Relaxed surfaces of BiScO4 (Cmmm)

Miller indices refer to the conventional cell with roughly a = 6.7 Å, b = 6.9 Å, c = 3.3 Å. A slab's termination, or an adsorbate's site, needn't be the most stable one. Unless it was free, the lattice is the bulk crystal's, which may come from another functional.

A (311) slab (6 Bi, 24 O and 6 Sc atoms), relaxed in r2SCAN+rVV10:
36
Lattice="5.8436 0 0 2.3095 7.3417 0 0 0 24.9229" pbc="T T F"
O 2.805 3.29 7.238
O 1.478 3.013 7.807
Bi 4.1 5.196 7.95
O 4.559 0.432 8.161
Sc 2.918 1.496 8.235
O 3.893 7.338 8.405
O 2.378 5.292 9.187
O 5.275 4.875 9.627
Bi 8.079 7.337 9.723
Sc 6.975 3.71 9.793
O 2.801 2.419 10.002
O 5.721 2.075 10.275
O 6.381 7.334 11.023
O 3.458 6.991 11.383
Bi 4.037 2.046 11.596
Sc 5.109 5.728 11.555
O 6.796 4.471 11.714
O 3.877 4.106 12.102
O 2.292 2.021 12.821
O 5.217 1.657 13.209
Bi 2.132 4.082 13.327
Sc 1.061 0.399 13.368
O 5.021 6.479 13.54
O 2.098 6.135 13.9
O 6.292 4.052 14.648
O 3.369 3.708 14.921
Sc 5.038 2.418 15.13
Bi 6.244 6.132 15.2
O 0.895 1.252 15.296
O 3.792 0.836 15.736
O 4.586 6.131 16.517
Sc 3.251 4.632 16.688
O 7.454 5.695 16.762
Bi 2.069 0.932 16.973
O 4.691 3.115 17.116
O 3.365 2.837 17.685

A (010) slab (4 Bi, 16 O and 4 Sc atoms), relaxed in r2SCAN+rVV10:
24
Lattice="3.2784 0 0 0 6.7165 0 0 0 28.0676" pbc="T T F"
O 1.639 0 7.367
Bi 0 0 8.651
O 0 2.095 8.741
O 0 4.621 8.741
Sc 1.639 3.358 8.985
O 1.639 0 10.102
O 1.639 3.358 11.002
Sc 1.639 0 12.167
O 0 1.311 12.291
O 0 5.406 12.291
Bi 0 3.358 12.394
O 1.639 3.358 13.727
O 1.639 0 14.341
Bi 0 0 15.674
O 0 2.048 15.777
O 0 4.669 15.777
Sc 1.639 3.358 15.9
O 1.639 0 17.065
O 1.639 3.358 17.965
Sc 1.639 0 19.083
O 0 1.263 19.327
O 0 5.454 19.327
Bi 0 3.358 19.417
O 1.639 3.358 20.701

A (021) slab (10 Bi, 40 O and 10 Sc atoms), relaxed in r2SCAN+rVV10 with the first 22 atoms held:
60
Lattice="5.8436 0 0 -1.8763 10.9932 0 0 0 26.8339" pbc="T T F"
O 1.948 1.368 11.963
O 3.931 6.864 11.963
O 4.859 0.902 12.224
Bi 3.678 2.583 12.224
O 2.498 4.264 12.224
O 0.999 6.398 12.224
Bi -0.181 8.08 12.224
O -1.362 9.761 12.224
O -0.434 3.799 12.484
O 1.549 9.295 12.484
Sc 0.684 0.481 13.417
Sc 2.668 5.977 13.417
O 3.787 2.659 14.35
O -0.073 8.156 14.35
O 2.353 0.059 14.61
O 0.855 2.193 14.61
Bi -0.326 3.875 14.61
O 4.337 5.556 14.61
O 2.838 7.69 14.61
Bi 1.658 9.371 14.61
O 1.405 5.09 14.87
O 3.388 10.587 14.87
O 1.105 7.688 7.317
Bi 1.853 5.789 7.392
O 3.163 3.331 7.459
O 3.122 1.956 7.842
O 3.796 6.465 7.754
Sc 4.675 3.217 8.801
Sc 1.022 8.793 8.868
O 0.175 0.183 9.5
O 1.933 5.695 9.547
O 0.741 3.066 9.578
O 1.255 10.657 9.651
Bi 1.838 1.29 9.762
O 4.935 4.974 9.847
Bi 3.787 6.699 9.829
O 2.708 8.479 9.856
O -0.32 7.942 10.078
O 3.606 2.497 10.216
Sc 2.94 10.297 10.92
Sc 0.829 4.668 11.022
Sc 4.507 7.286 15.811
Sc 2.396 1.658 15.913
O 1.73 9.457 16.617
O -0.187 4.012 16.756
O 2.628 3.476 16.977
Bi 1.549 5.255 17.004
O 0.401 6.981 16.987
Bi 3.499 10.664 17.072
O 4.081 1.298 17.183
O 1.194 0.779 17.334
O 3.404 6.259 17.286
O -1.249 8.888 17.255
Sc 4.315 3.161 17.966
Sc 0.661 8.737 18.033
O 2.214 9.999 18.992
O 1.54 5.49 19.08
Bi 3.484 6.165 19.442
O 2.173 8.623 19.375
O 4.232 4.267 19.517

A (112) slab (14 Bi, 56 O and 14 Sc atoms), relaxed in r2SCAN+rVV10:
84
Lattice="4.8373 0 0 0.6978 20.4181 0 0 0 25.7666" pbc="T T F"
O 3.512 6.11 7.669
O 3.739 16.296 7.809
O 0.803 0.135 7.999
Sc 2.488 1.026 7.972
Bi 4.973 4.67 8.069
O 1.72 11.062 8.178
Bi 5.089 14.888 8.235
O 4.229 8.907 8.449
O 1.844 2.83 8.481
O 2.417 12.153 8.506
O 3.949 19.39 8.672
Sc 2.894 7.394 8.957
Sc 3.055 17.645 9.139
O 3.741 11.899 9.241
O 1.215 6.023 9.361
O 3.632 1.467 9.505
O 1.447 16.122 9.481
Bi 0.353 10.118 9.702
Bi 5.471 20.238 9.843
O 4.102 4.25 9.977
O 1.825 8.803 10.214
O 4.28 14.451 10.159
Sc 2.492 2.844 10.433
O 1.824 18.696 10.428
O 3.691 7.084 10.782
Sc 2.848 13.032 10.778
O 3.919 17.287 10.907
O 1.221 11.723 10.986
O 1.098 1.228 11.053
Bi 0.257 5.632 11.222
Bi 5.343 15.897 11.394
O 4.189 9.909 11.593
O 1.668 4.257 11.734
O 4.464 20.031 11.73
O 1.877 14.423 11.87
Sc 2.717 8.395 12.014
Sc 2.943 18.702 12.223
O 3.515 2.52 12.291
O 1.212 7.05 12.547
O 3.703 12.644 12.514
O 1.499 17.188 12.716
Bi 4.837 1.053 12.883
Bi 5.186 11.262 12.883
O 4.036 5.336 13.051
O 4.324 15.473 13.22
O 1.832 9.879 13.252
Sc 2.592 3.821 13.544
O 2.02 20.003 13.476
Sc 2.818 14.128 13.753
O 3.659 8.1 13.896
O 1.071 2.493 14.036
O 3.868 18.267 14.033
O 1.346 12.614 14.174
Bi 5.03 6.627 14.373
Bi 5.278 16.891 14.545
O 3.739 0.878 14.714
O 4.314 10.8 14.781
O 1.616 5.236 14.859
Sc 2.687 9.492 14.989
O 1.844 15.439 14.985
O 3.711 3.827 15.339
Sc 3.044 19.68 15.333
O 1.255 8.072 15.607
O 3.71 13.721 15.553
O 1.433 18.273 15.79
Bi 4.901 2.285 15.924
Bi 5.183 12.406 16.065
O 1.205 0.638 16.262
O 4.088 6.402 16.286
O 4.32 16.5 16.406
O 1.794 10.625 16.525
Sc 2.48 4.879 16.628
Sc 2.642 15.129 16.809
O 1.586 3.133 17.095
O 3.118 10.371 17.26
O 1.306 13.617 17.318
O 3.691 19.693 17.286
Bi 0.447 7.636 17.532
O 3.815 11.462 17.589
Bi 5.4 17.854 17.697
Sc 2.35 1.079 17.795
O 4.034 1.971 17.768
O 1.796 6.227 17.958
O 2.023 16.414 18.098

A (131) slab (6 Bi, 24 O and 6 Sc atoms), relaxed in r2SCAN+rVV10 with the first 14 atoms held:
36
Lattice="5.8436 0 0 -2.0207 7.1956 0 0 0 27.3472" pbc="T T F"
O 3.164 3.599 11.496
O 4.663 1.586 12.204
O 1.731 1.233 12.604
Bi 0 0 12.762
Sc -1.01 3.598 12.762
O 2.092 5.963 12.92
O -0.84 5.609 13.32
O 0.659 3.596 14.028
O 3.57 3.243 14.427
Bi 1.839 2.01 14.585
Sc 0.829 5.608 14.585
O 0.109 0.777 14.743
O 3.02 0.424 15.143
O 2.498 5.606 15.851
O 3.791 5.431 8.51
O 2.471 5.058 8.791
Bi 0.015 3.129 8.979
O 1.64 1.838 9.327
O 4.793 1.435 9.396
Sc -1.252 7.157 9.357
O 0.581 6.79 10.316
Sc 3.137 1.577 10.791
Bi 1.902 5.198 10.939
O 3.69 6.427 10.88
O 0.208 3.917 10.957
Bi 3.76 4.008 16.408
O -0.39 5.289 16.39
O 1.973 2.779 16.467
Sc 4.546 0.433 16.556
O 5.081 2.415 17.031
O 0.199 0.173 18.021
O 2.89 0.576 17.951
Sc 1.071 2.049 17.99
Bi -0.197 6.077 18.368
O 3.191 4.147 18.556
O 1.871 3.774 18.837

A (101) slab (7 Bi, 28 O and 7 Sc atoms), relaxed in r2SCAN+rVV10:
42
Lattice="6.9633 0 0 0 7.4739 0 0 0 24.8822" pbc="T T F"
O 6.306 2.785 7.756
Bi 3.882 3.034 8.018
O 1.484 6.792 8.038
O 5.426 6.77 8.021
Sc 3.442 6.868 8.307
O 0.284 1.957 8.468
O 3.545 1.266 8.943
O 2.255 3.899 9.296
Bi 6.93 7.378 9.288
Sc 0.095 3.771 9.533
O 4.908 3.886 9.613
O 3.472 6.376 10.189
O 0.055 5.622 10.379
O 1.343 0.771 10.862
O 5.621 0.773 10.909
Sc 3.469 0.782 11
Bi 3.422 4.477 10.967
O 0.082 3.304 11.498
O 3.428 2.634 11.852
Bi 0.033 1.437 12.417
O 2.072 5.174 12.418
O 4.804 5.175 12.417
Sc 6.909 5.175 12.417
O 3.427 0.241 12.983
O 0.083 7.045 13.337
Sc 3.469 2.093 13.835
O 5.62 2.101 13.926
Bi 3.422 5.872 13.868
O 1.342 2.105 13.973
O 0.052 4.727 14.455
O 3.474 3.973 14.645
O 4.908 6.464 15.221
Sc 0.095 6.576 15.301
Bi 6.928 2.97 15.545
O 2.255 6.448 15.539
O 3.543 1.61 15.892
O 0.282 0.918 16.364
Sc 3.439 3.482 16.527
O 1.481 3.558 16.795
O 5.424 3.577 16.814
Bi 3.883 7.315 16.817
O 6.306 0.09 17.08
